Relaxed surfaces of Sb8Te3 (R-3m)

Miller indices refer to the conventional cell with roughly a = 4.4 Å, c = 64.8 Å. A slab's termination, or an adsorbate's site, needn't be the most stable one. Unless it was free, the lattice is the bulk crystal's, which may come from another functional.

A (01-15) slab (16 Sb and 6 Te atoms), relaxed in RPBE with the first 10 atoms held:
22
Lattice="4.3122 0 0 2.1561 22.5899 0 0 0 21.2882" pbc="T T F"
Sb 2.156 5.234 9.234
Sb 2.156 15.202 9.501
Sb 4.312 2.659 9.791
Te 4.312 13.203 10.223
Sb 2.156 0.819 10.558
Sb 2.156 10.453 10.73
Te 2.156 20.658 11.065
Sb 4.312 8.613 11.497
Sb 4.312 18.66 11.787
Sb 2.156 6.037 12.054
Sb 4.312 12.101 7.384
Te 4.312 21.943 7.472
Sb 2.156 10.196 7.746
Sb 2.156 20.053 7.945
Sb 4.312 7.286 8.863
Te 4.312 17.656 9.077
Te 2.156 16.206 12.211
Sb 4.312 3.986 12.425
Sb 4.312 13.808 13.344
Sb 2.156 1.076 13.542
Te 2.156 11.918 13.816
Sb 2.156 21.761 13.904

A (01-15) slab (16 Sb and 6 Te atoms), relaxed in RPBE with the first 12 atoms held:
22
Lattice="4.3122 0 0 2.1561 22.5899 0 0 0 21.2882" pbc="T T F"
Sb 4.312 12.101 6.134
Te 4.312 21.943 6.222
Sb 2.156 10.196 6.496
Sb 2.156 20.053 6.695
Sb 4.312 7.286 7.613
Te 4.312 17.656 7.827
Sb 2.156 5.234 7.984
Sb 2.156 15.202 8.251
Sb 4.312 2.659 8.541
Te 4.312 13.203 8.973
Sb 2.156 0.819 9.308
Sb 2.156 10.453 9.48
Te 2.156 20.551 9.832
Sb 4.312 8.568 10.195
Sb 4.312 18.424 10.539
Sb 2.156 5.62 10.81
Te 2.156 16.113 10.994
Sb 4.312 3.668 11.226
Sb 4.312 13.71 12.155
Sb 2.156 0.966 12.318
Te 2.156 11.833 12.626
Sb 2.156 21.649 12.633

A (01-15) slab (32 Sb and 12 Te atoms), relaxed in RPBE with the first 24 atoms held:
44
Lattice="8.6243 0 0 2.1561 22.5899 0 0 0 21.2882" pbc="T T F"
Sb 4.312 12.101 6.134
Sb 8.624 12.101 6.134
Te 4.312 21.943 6.222
Te 8.624 21.943 6.222
Sb 2.156 10.196 6.496
Sb 6.468 10.196 6.496
Sb 2.156 20.053 6.695
Sb 6.468 20.053 6.695
Sb 4.312 7.286 7.613
Sb 8.624 7.286 7.613
Te 4.312 17.656 7.827
Te 8.624 17.656 7.827
Sb 2.156 5.234 7.984
Sb 6.468 5.234 7.984
Sb 2.156 15.202 8.251
Sb 6.468 15.202 8.251
Sb 4.312 2.659 8.541
Sb 8.624 2.659 8.541
Te 4.312 13.203 8.973
Te 8.624 13.203 8.973
Sb 2.156 0.819 9.308
Sb 6.468 0.819 9.308
Sb 2.156 10.453 9.48
Sb 6.468 10.453 9.48
Te 2.162 20.557 9.831
Te 6.471 20.555 9.831
Sb 4.314 8.567 10.196
Sb 8.625 8.567 10.196
Sb 4.316 18.413 10.541
Sb 8.633 18.441 10.533
Sb 2.16 5.618 10.808
Sb 6.474 5.619 10.808
Te 2.165 16.115 10.994
Te 6.476 16.107 10.996
Sb 4.318 3.67 11.225
Sb 8.63 3.669 11.225
Sb 4.305 13.726 12.146
Sb 8.61 13.712 12.155
Sb 2.169 0.972 12.326
Sb 6.478 0.973 12.326
Te 2.156 11.842 12.62
Te 6.462 11.836 12.619
Sb 2.165 21.661 12.637
Sb 6.479 21.658 12.633

A (01-15) slab with C added as an adsorbate (1 C, 32 Sb and 12 Te atoms), relaxed in RPBE with the first 24 atoms held:
45
Lattice="8.6243 0 0 2.1561 22.5899 0 0 0 21.2882" pbc="T T F"
Sb 4.312 12.101 6.134
Sb 8.624 12.101 6.134
Te 4.312 21.943 6.222
Te 8.624 21.943 6.222
Sb 2.156 10.196 6.496
Sb 6.468 10.196 6.496
Sb 2.156 20.053 6.695
Sb 6.468 20.053 6.695
Sb 4.312 7.286 7.613
Sb 8.624 7.286 7.613
Te 4.312 17.656 7.827
Te 8.624 17.656 7.827
Sb 2.156 5.234 7.984
Sb 6.468 5.234 7.984
Sb 2.156 15.202 8.251
Sb 6.468 15.202 8.251
Sb 4.312 2.659 8.541
Sb 8.624 2.659 8.541
Te 4.312 13.203 8.973
Te 8.624 13.203 8.973
Sb 2.156 0.819 9.308
Sb 6.468 0.819 9.308
Sb 2.156 10.453 9.48
Sb 6.468 10.453 9.48
Te 2.157 20.548 9.806
Te 6.426 20.546 9.826
Sb 4.281 8.599 10.244
Sb 8.634 8.583 10.212
Sb 8.535 18.543 10.489
Sb 4.316 18.235 10.573
Sb 2.156 5.64 10.808
Sb 6.468 5.63 10.811
Te 6.474 16.12 10.949
Te 2.197 15.997 11.02
Sb 4.31 3.683 11.225
Sb 8.626 3.684 11.226
Sb 8.809 13.269 12.19
Sb 3.79 13.504 12.176
Sb 2.157 0.955 12.31
Sb 6.469 0.978 12.311
Te 6.568 11.542 12.418
C 2.071 12.257 12.356
Sb 6.48 21.648 12.627
Sb 2.146 21.652 12.585
Te 2.602 10.375 13.112

A (01-15) slab with O added as an adsorbate (1 O, 32 Sb and 12 Te atoms), relaxed in RPBE with the first 24 atoms held:
45
Lattice="8.6243 0 0 2.1561 22.5899 0 0 0 21.2882" pbc="T T F"
Sb 4.312 12.101 6.134
Sb 8.624 12.101 6.134
Te 4.312 21.943 6.222
Te 8.624 21.943 6.222
Sb 2.156 10.196 6.496
Sb 6.468 10.196 6.496
Sb 2.156 20.053 6.695
Sb 6.468 20.053 6.695
Sb 4.312 7.286 7.613
Sb 8.624 7.286 7.613
Te 4.312 17.656 7.827
Te 8.624 17.656 7.827
Sb 2.156 5.234 7.984
Sb 6.468 5.234 7.984
Sb 2.156 15.202 8.251
Sb 6.468 15.202 8.251
Sb 4.312 2.659 8.541
Sb 8.624 2.659 8.541
Te 4.312 13.203 8.973
Te 8.624 13.203 8.973
Sb 2.156 0.819 9.308
Sb 6.468 0.819 9.308
Sb 2.156 10.453 9.48
Sb 6.468 10.453 9.48
Te 2.165 20.545 9.825
Te 6.484 20.533 9.82
Sb 4.288 8.617 10.214
Sb 8.619 8.563 10.198
Sb 4.311 18.41 10.54
Sb 8.621 18.419 10.535
Sb 2.174 5.581 10.813
Sb 6.19 5.854 10.787
Te 2.16 16.104 10.995
Te 6.472 16.111 10.994
Sb 4.313 3.684 11.214
Sb 8.915 3.436 11.337
O 7.576 4.853 11.829
Sb 4.312 13.713 12.153
Sb 8.627 13.702 12.158
Sb 6.538 0.921 12.322
Sb 2.259 0.869 12.38
Te 2.161 11.831 12.631
Te 6.468 11.829 12.618
Sb 2.217 21.597 12.641
Sb 6.578 21.554 12.631

A (01-15) slab with CO added as an adsorbate (1 C, 1 O, 32 Sb and 12 Te atoms), relaxed in RPBE with the first 24 atoms held:
46
Lattice="8.6243 0 0 2.1561 22.5899 0 0 0 21.2882" pbc="T T F"
Sb 4.312 12.101 6.134
Sb 8.624 12.101 6.134
Te 4.312 21.943 6.222
Te 8.624 21.943 6.222
Sb 2.156 10.196 6.496
Sb 6.468 10.196 6.496
Sb 2.156 20.053 6.695
Sb 6.468 20.053 6.695
Sb 4.312 7.286 7.613
Sb 8.624 7.286 7.613
Te 4.312 17.656 7.827
Te 8.624 17.656 7.827
Sb 2.156 5.234 7.984
Sb 6.468 5.234 7.984
Sb 2.156 15.202 8.251
Sb 6.468 15.202 8.251
Sb 4.312 2.659 8.541
Sb 8.624 2.659 8.541
Te 4.312 13.203 8.973
Te 8.624 13.203 8.973
Sb 2.156 0.819 9.308
Sb 6.468 0.819 9.308
Sb 2.156 10.453 9.48
Sb 6.468 10.453 9.48
Te 2.156 20.548 9.834
Te 6.468 20.548 9.834
Sb 4.312 8.569 10.195
Sb 8.624 8.569 10.195
Sb 4.312 18.418 10.541
Sb 8.624 18.419 10.54
Sb 2.156 5.627 10.807
Sb 6.468 5.627 10.807
Te 2.156 16.108 10.996
Te 6.468 16.108 10.996
Sb 4.312 3.675 11.225
Sb 8.624 3.675 11.225
Sb 4.311 13.709 12.154
Sb 8.623 13.708 12.155
Sb 2.156 0.976 12.313
Sb 6.468 0.976 12.314
Te 2.156 11.834 12.634
Te 6.468 11.833 12.632
Sb 2.156 21.66 12.628
Sb 6.468 21.66 12.628
O 3.931 8.584 17.391
C 3.108 8.019 17.94

A (01-15) slab with H added as an adsorbate (1 H, 32 Sb and 12 Te atoms), relaxed in RPBE with the first 24 atoms held:
45
Lattice="8.6243 0 0 2.1561 22.5899 0 0 0 21.2882" pbc="T T F"
Sb 4.312 12.101 6.134
Sb 8.624 12.101 6.134
Te 4.312 21.943 6.222
Te 8.624 21.943 6.222
Sb 2.156 10.196 6.496
Sb 6.468 10.196 6.496
Sb 2.156 20.053 6.695
Sb 6.468 20.053 6.695
Sb 4.312 7.286 7.613
Sb 8.624 7.286 7.613
Te 4.312 17.656 7.827
Te 8.624 17.656 7.827
Sb 2.156 5.234 7.984
Sb 6.468 5.234 7.984
Sb 2.156 15.202 8.251
Sb 6.468 15.202 8.251
Sb 4.312 2.659 8.541
Sb 8.624 2.659 8.541
Te 4.312 13.203 8.973
Te 8.624 13.203 8.973
Sb 2.156 0.819 9.308
Sb 6.468 0.819 9.308
Sb 2.156 10.453 9.48
Sb 6.468 10.453 9.48
Te 2.167 20.521 9.82
Te 6.456 20.524 9.818
Sb 4.313 8.566 10.188
Sb 8.624 8.574 10.19
Sb 8.621 18.466 10.509
Sb 4.31 18.234 10.572
Sb 2.157 5.636 10.806
Sb 6.467 5.629 10.807
Te 2.155 16.066 10.971
Te 6.466 16.064 10.97
Sb 4.31 3.68 11.224
Sb 8.626 3.682 11.223
Sb 2.156 0.949 12.309
Sb 6.468 0.969 12.31
Sb 4.294 13.687 12.255
Sb 2.146 21.642 12.596
Sb 6.478 21.642 12.596
Te 2.153 11.763 12.714
Te 6.395 11.723 12.796
H 8.565 14.367 13.429
Sb 8.593 12.846 14.268
